Relaxed point defects in Cu2CdSnSe3S (Cm)

Each is one defect in a periodic cell, named by the atoms that it adds and removes. Nearby atoms may have rearranged, and its site needn't be the most stable one. Unless it was free, the lattice is the bulk crystal's, which may come from another functional.

One interstitial C atom (CCd6Cu12S6Se18Sn6, charge +2), loosely relaxed in HSE06:
49
Lattice="4.052 -8.1832 -5.6634 4.1202 -8.1832 5.6595 -8.1722 -8.1832 0.0039" pbc="T T T"
C -4.046 -15.825 -4.699
S -0.087 -12.268 -4.455
S 3.939 -9.055 -4.123
Cd 1.948 -12.33 -2.979
Sn -2.017 -12.209 -2.98
Cd -1.699 -16.313 -2.758
Sn 1.117 -8.16 -2.201
Se -2.058 -18.491 -1.374
Se 2.088 -18.289 -1.354
Se -2.063 -14.17 -1.365
Se -6.006 -10.152 -1.384
Se -1.994 -10.201 -1.417
Se -1.984 -6.097 -1.418
Se 2.271 -6.106 -1.384
Se 2.118 -14.364 -1.324
Se 6.214 -14.247 -1.291
Se 2.192 -10.242 -1.332
Cu 0.088 -2.364 -0.283
Cu 0.085 -10.049 -0.167
Cu 0.152 -6.341 -0.218
Cu 0.002 -18.212 -0.105
Cu 0.012 -14.331 -0.093
Cu 0.16 -22.498 -0.01
Cu 4.09 -18.507 0.011
Cu 4.138 -14.219 0.033
Cu -4 -10.321 -0.012
Cu -4.003 -5.998 -0.044
Cu -3.985 -14.204 0.134
Cu 4.177 -10.312 0.087
Se 0.115 -20.335 1.096
S -0.205 -16.287 1.114
Se 0.094 -12.213 1.097
Se -3.895 -8.162 1.107
Se -4.022 -16.363 1.193
Se 4.102 -16.37 1.201
S 4.016 -12.269 1.229
S -4.126 -12.232 1.233
S 0.015 -8.177 1.221
Se 0.094 -4.28 1.174
Cd -2.056 -20.396 2.621
Cd 1.795 -16.326 2.563
Sn -2.019 -16.305 2.739
Sn -6.04 -12.316 2.722
Sn 2.071 -12.261 2.695
Cd -2.022 -12.168 2.672
Sn -1.91 -8.137 2.716
Cd 2.043 -8.157 2.762
Se -1.897 -14.276 4.256
Se 2.08 -10.295 4.316

One interstitial C atom (CCd6Cu12S6Se18Sn6, charge +1, atomic moments summing to 0.7 μB), loosely relaxed in HSE06:
49
Lattice="4.052 -8.1832 -5.6634 4.1202 -8.1832 5.6595 -8.1722 -8.1832 0.0039" pbc="T T T"
S -0.11 -12.283 -4.435
C 3.613 -7.77 -4.304
S -3.625 -17.25 -4.232
Cd 1.954 -12.196 -2.951
Sn -2.017 -12.248 -2.935
Sn 1.892 -7.996 -2.919
Cd -1.537 -16.34 -2.593
Se 2.007 -14.327 -1.384
Se -2.021 -10.268 -1.354
Se -5.98 -10.182 -1.433
Se 2.043 -10.057 -1.412
Se -2.032 -18.531 -1.261
Se 2.069 -18.323 -1.348
Se 6.084 -14.282 -1.339
Se -2.1 -14.193 -1.297
Se -2.073 -6.073 -1.34
Se 1.977 -6.046 -1.331
Cu 0.105 -2.335 -0.35
Cu 0.028 -10.13 -0.051
Cu 4.082 -18.522 0.013
Cu 0.031 -18.248 -0.009
Cu -0.023 -14.397 -0.023
Cu -4.18 -14.193 0.011
Cu 4.01 -14.19 -0.037
Cu -4.027 -10.351 0.029
Cu 4.025 -10.303 -0.042
Cu -0.052 -6.299 -0.017
Cu -4.147 -6.008 -0.048
Cu -0.193 -22.668 0.177
Se 0.112 -20.442 1.13
Se -4.007 -16.357 1.136
Se 4.065 -16.34 1.126
Se -3.888 -8.178 1.133
S -0.1 -16.324 1.228
Se 0.06 -12.264 1.167
S 3.967 -12.249 1.187
S -0.004 -8.212 1.221
Se 0.085 -4.198 1.206
S -4.133 -12.271 1.265
Cd 6.08 -12.228 2.589
Sn -2.019 -16.317 2.727
Cd 1.957 -16.349 2.717
Sn 2.074 -12.287 2.715
Sn -1.891 -8.153 2.73
Cd 2.059 -8.191 2.709
Sn -6.048 -12.293 2.752
Cd -2.055 -12.287 2.772
Se 2.073 -10.301 4.31
Se -2.108 -14.393 4.387

One interstitial C atom (CCd6Cu12S6Se18Sn6), loosely relaxed in HSE06:
49
Lattice="4.052 -8.1832 -5.6634 4.1202 -8.1832 5.6595 -8.1722 -8.1832 0.0039" pbc="T T T"
S -0.107 -12.259 -4.435
C 3.653 -7.808 -4.295
S 4.522 -9.209 -4.048
Sn 1.928 -8.011 -2.986
Sn -2.021 -12.257 -2.94
Cd 1.973 -12.153 -2.946
Cd -1.648 -16.36 -2.744
Se 2.069 -18.322 -1.361
Se 2.013 -14.31 -1.396
Se -6.023 -10.186 -1.45
Se 2.035 -10.048 -1.408
Se 1.953 -6.051 -1.362
Se 6.124 -14.277 -1.311
Se -2.094 -14.231 -1.325
Se -2.022 -10.283 -1.342
Se -2.081 -6.071 -1.34
Se -1.99 -18.513 -1.248
Cu 0.102 -2.341 -0.247
Cu 4.049 -10.287 -0.064
Cu 0.031 -10.132 -0.053
Cu 4.093 -18.499 0.001
Cu 0.06 -18.213 0.014
Cu -0.022 -14.383 -0.045
Cu -4.191 -14.181 -0.027
Cu 4.026 -14.184 -0.039
Cu -4.069 -10.345 0.005
Cu -0.052 -6.347 -0.033
Cu -4.157 -5.985 -0.049
Cu -0.166 -22.697 0.244
Se 0.137 -20.424 1.091
Se -4.008 -16.339 1.136
Se 4.026 -16.33 1.14
Se -3.852 -8.165 1.108
S -0.105 -16.292 1.234
Se 0.064 -12.266 1.183
S 3.965 -12.234 1.179
S 0.005 -8.232 1.237
Se 0.087 -4.272 1.218
S -4.168 -12.263 1.254
Cd 6.102 -12.24 2.575
Cd 1.947 -16.361 2.734
Sn -2.021 -16.31 2.732
Cd -2.084 -12.273 2.75
Sn 2.082 -12.27 2.723
Cd 2.067 -8.167 2.733
Sn -1.898 -8.142 2.724
Sn -6.068 -12.289 2.774
Se 2.099 -10.286 4.32
Se -2.111 -14.359 4.369

One interstitial C atom (CCd6Cu12S6Se18Sn6, charge -2), loosely relaxed in HSE06:
49
Lattice="4.052 -8.1832 -5.6634 4.1202 -8.1832 5.6595 -8.1722 -8.1832 0.0039" pbc="T T T"
S 3.949 -8.023 -4.562
S -0.05 -12.232 -4.36
Cd -2.183 -16.347 -3.161
Sn 2.166 -8.665 -2.872
Sn 1.994 -16.295 -2.808
Sn -1.971 -12.21 -2.844
Cd -5.973 -12.464 -2.731
Cd 1.965 -12.202 -2.749
Se -2.152 -5.916 -1.568
Se -2.149 -14.346 -1.454
Se -2.079 -18.394 -1.437
Se -1.911 -10.168 -1.356
Se 2.072 -18.386 -1.349
Se 6.154 -14.152 -1.345
Se -6.061 -10.207 -1.291
Se 2.018 -6.44 -1.331
Se 2.007 -14.38 -1.179
Se 1.81 -10.653 -0.615
Cu -0.096 -5.954 -0.318
Cu 0.04 -22.453 -0.06
Cu -0.039 -18.362 -0.107
Cu -3.951 -10.311 -0.058
Cu 4.116 -18.455 0.048
Cu -0.082 -14.689 -0.036
Cu -4.157 -14.219 -0.02
Cu 4.134 -10.404 -0.014
Cu -4.062 -5.943 0.004
Cu 0.073 -1.825 0.023
Cu 4.129 -14.164 0.054
Se -0.538 -12.497 0.706
C 0.961 -11.356 1.058
Se 0.159 -20.413 1.22
Se -3.991 -16.389 1.193
Se 4.237 -16.316 1.175
S -4.239 -12.255 1.203
Se -3.956 -8.144 1.155
Se -0.054 -3.971 1.179
S -0.101 -16.517 1.253
S 4.368 -12.277 1.332
Cu 0.281 -9.586 1.274
S -0.165 -7.524 1.456
Cd 2.07 -16.328 2.631
Sn 2.283 -12.043 2.56
Cd -2.15 -12.273 2.704
Sn 2.003 -4.05 2.668
Sn -1.994 -16.419 2.767
Cd 2.062 -8.133 2.816
Se -1.967 -14.373 4.297
Se 2.156 -10.245 4.382

One interstitial C atom (CCd6Cu12S6Se18Sn6, charge -1, atomic moments summing to 0.7 μB), loosely relaxed in HSE06:
49
Lattice="4.052 -8.1832 -5.6634 4.1202 -8.1832 5.6595 -8.1722 -8.1832 0.0039" pbc="T T T"
S 3.953 -8.023 -4.535
S -0.051 -12.198 -4.35
Cd -2.157 -16.345 -3.167
Sn -1.968 -12.192 -2.846
Cd 1.962 -12.227 -2.78
Sn 2.197 -8.631 -2.824
Cd -5.953 -12.451 -2.703
Se -2.18 -14.319 -1.463
Se -2.105 -5.87 -1.494
Se -2.054 -18.352 -1.404
Se -2.018 -10.105 -1.357
Se 2.084 -18.368 -1.326
Se 6.145 -14.145 -1.344
Se -6.08 -10.185 -1.285
Se 1.995 -6.416 -1.294
Se 2.063 -14.404 -1.226
Se 1.896 -10.74 -0.556
Cu -0.11 -14.727 -0.24
Cu -0.097 -6.09 -0.118
Cu 0.014 -22.45 -0.03
Cu -0.015 -18.288 -0.041
Cu -4.181 -14.184 -0.007
Cu -4.03 -10.285 0.01
Cu -4.055 -5.903 -0.002
Cu 0.046 -1.828 0.035
Cu 4.108 -18.422 0.087
Cu 4.15 -14.145 0.097
Cu 4.218 -10.343 0.093
Cu -0.243 -9.988 0.379
Se -0.483 -12.524 0.774
C 1.069 -11.486 1.034
Se -3.933 -8.104 1.143
Se 0.161 -20.374 1.224
Se -3.974 -16.335 1.216
Se 4.276 -16.291 1.205
S -4.216 -12.233 1.236
Se -0.022 -3.986 1.209
S -0.069 -16.41 1.278
S -0.118 -7.952 1.329
S 4.375 -12.257 1.374
Cd 2.112 -16.206 2.633
Sn -6.146 -12.192 2.721
Sn 2.336 -11.991 2.66
Sn -1.977 -16.386 2.79
Cd -2.174 -12.275 2.773
Sn -2.017 -8.149 2.819
Cd 2.026 -8.083 2.751
Se -1.971 -14.363 4.342
Se 2.123 -10.147 4.384

One interstitial C atom (CCd6Cu12S6Se18Sn6, charge +3, atomic moments summing to 0.7 μB), loosely relaxed in HSE06:
49
Lattice="4.052 -8.1832 -5.6634 4.1202 -8.1832 5.6595 -8.1722 -8.1832 0.0039" pbc="T T T"
S -0.092 -12.329 -4.368
S 3.98 -8.245 -4.426
Sn -2.105 -20.325 -2.891
Cd -2.171 -16.365 -2.877
Sn -2.026 -12.307 -2.873
Cd 1.983 -12.266 -2.888
Sn 2.119 -8.253 -2.864
Se 2.067 -18.392 -1.353
Se 2.046 -14.418 -1.355
Se -2.053 -14.28 -1.267
Se 6.261 -14.131 -1.303
Se -6.022 -10.264 -1.328
Se -2.021 -10.308 -1.319
Se 2.002 -6.252 -1.291
Se -2.065 -6.132 -1.309
Se -2.101 -18.418 -1.189
Se 2.154 -10.204 -1.248
Cu -4.154 -13.77 -0.28
Cu 4.132 -14.351 -0.182
Cu 0.042 -10.177 -0.094
Cu 0.036 -18.359 -0.017
Cu 0.019 -14.455 0.005
Cu -4.02 -10.357 0.044
Cu -0.045 -6.249 0.041
Cu -4.106 -6.053 0.027
Cu 0.107 -1.949 -0.026
Cu 0.082 -22.659 0.112
Cu 3.705 -18.524 0.36
Cu 4.147 -10.415 0.369
Se 4.271 -16.391 1.15
Se 0.052 -12.303 1.114
S -0.279 -8.248 1.137
Se 0.032 -4.087 1.145
Se 0.123 -20.499 1.173
S 0.042 -16.402 1.199
S 4.078 -12.528 1.194
Se -4.12 -8.213 1.192
S -4.186 -12.228 1.339
Se -4.009 -16.296 1.499
C 3.829 -9.802 2.162
Sn 2.075 -12.542 2.588
Cd 2.135 -16.43 2.7
Cd 6.175 -12.378 2.719
Cd -2.057 -12.302 2.721
Sn -2.139 -8.217 2.745
Cd 1.448 -7.696 2.724
Sn -1.623 -16.388 2.923
Se 2.651 -10.132 3.572
Se -1.994 -14.371 4.36
